Relaxed point defects in HfLuN2 (R-3m)

Each is one defect in a periodic cell, named by the atoms that it adds and removes. Nearby atoms may have rearranged, and its site needn't be the most stable one. Unless it was free, the lattice is the bulk crystal's, which may come from another functional.

One N vacancy (Hf15Lu15N29), relaxed in r2SCAN:
59
Lattice="-4.882 -8.4559 0 4.882 -6.5768 -5.3524 8.1367 0.9395 5.3524" pbc="T T T"
Hf 4.878 -6.578 -5.348
N 1.635 -14.09 -4.096
N 3.253 -11.277 -4.095
N 4.878 -8.457 -4.097
Lu 3.245 -13.158 -2.669
Lu -1.627 -10.33 -2.671
Lu 1.63 -10.337 -2.668
Lu 4.884 -10.329 -2.675
Lu -0.007 -7.519 -2.669
Lu 3.22 -7.538 -2.712
Lu 6.543 -7.534 -2.713
Lu 4.881 -4.656 -2.713
N 1.622 -12.213 -1.263
N 4.878 -12.214 -1.267
N -3.256 -9.391 -1.26
N 0.005 -9.396 -1.257
N 3.254 -9.394 -1.264
N 6.516 -9.394 -1.258
N -1.629 -6.573 -1.267
N 1.619 -6.576 -1.26
N 8.142 -6.582 -1.265
N -0.002 -3.763 -1.263
N 3.251 -3.757 -1.264
Hf 3.249 -11.27 -0.006
Hf 6.508 -11.275 -0.001
Hf -1.631 -8.452 -0.005
Hf 1.641 -8.45 -0.009
Hf 4.88 -8.508 0.031
Hf 8.132 -8.457 0.003
Hf -3.25 -5.643 -0.003
Hf 0.003 -5.642 -0.001
Hf 3.211 -5.615 0.029
Hf 6.555 -5.607 0.03
Hf 9.767 -5.635 -0.006
Hf -1.62 -2.817 -0.002
Hf 1.629 -2.818 -0.002
Hf 4.879 -2.826 -0.002
N 4.882 -10.331 1.266
N 8.139 -10.336 1.264
N 0 -7.515 1.259
N 3.246 -7.521 1.267
N 6.514 -7.518 1.262
N 9.765 -7.517 1.262
N 1.63 -4.7 1.269
N 4.885 -4.692 1.266
N 8.135 -4.702 1.265
N 11.395 -4.697 1.256
N 3.254 -1.878 1.266
N 6.512 -1.876 1.261
Lu 3.255 -9.392 2.678
Lu 1.629 -6.58 2.678
Lu 4.883 -6.578 2.66
Lu 3.258 -3.763 2.679
Lu 6.506 -3.758 2.679
Lu 9.768 -3.758 2.671
Lu 4.886 -0.937 2.677
N 3.255 -5.642 4.09
N 4.885 -2.813 4.094
N 6.511 -0.005 4.092
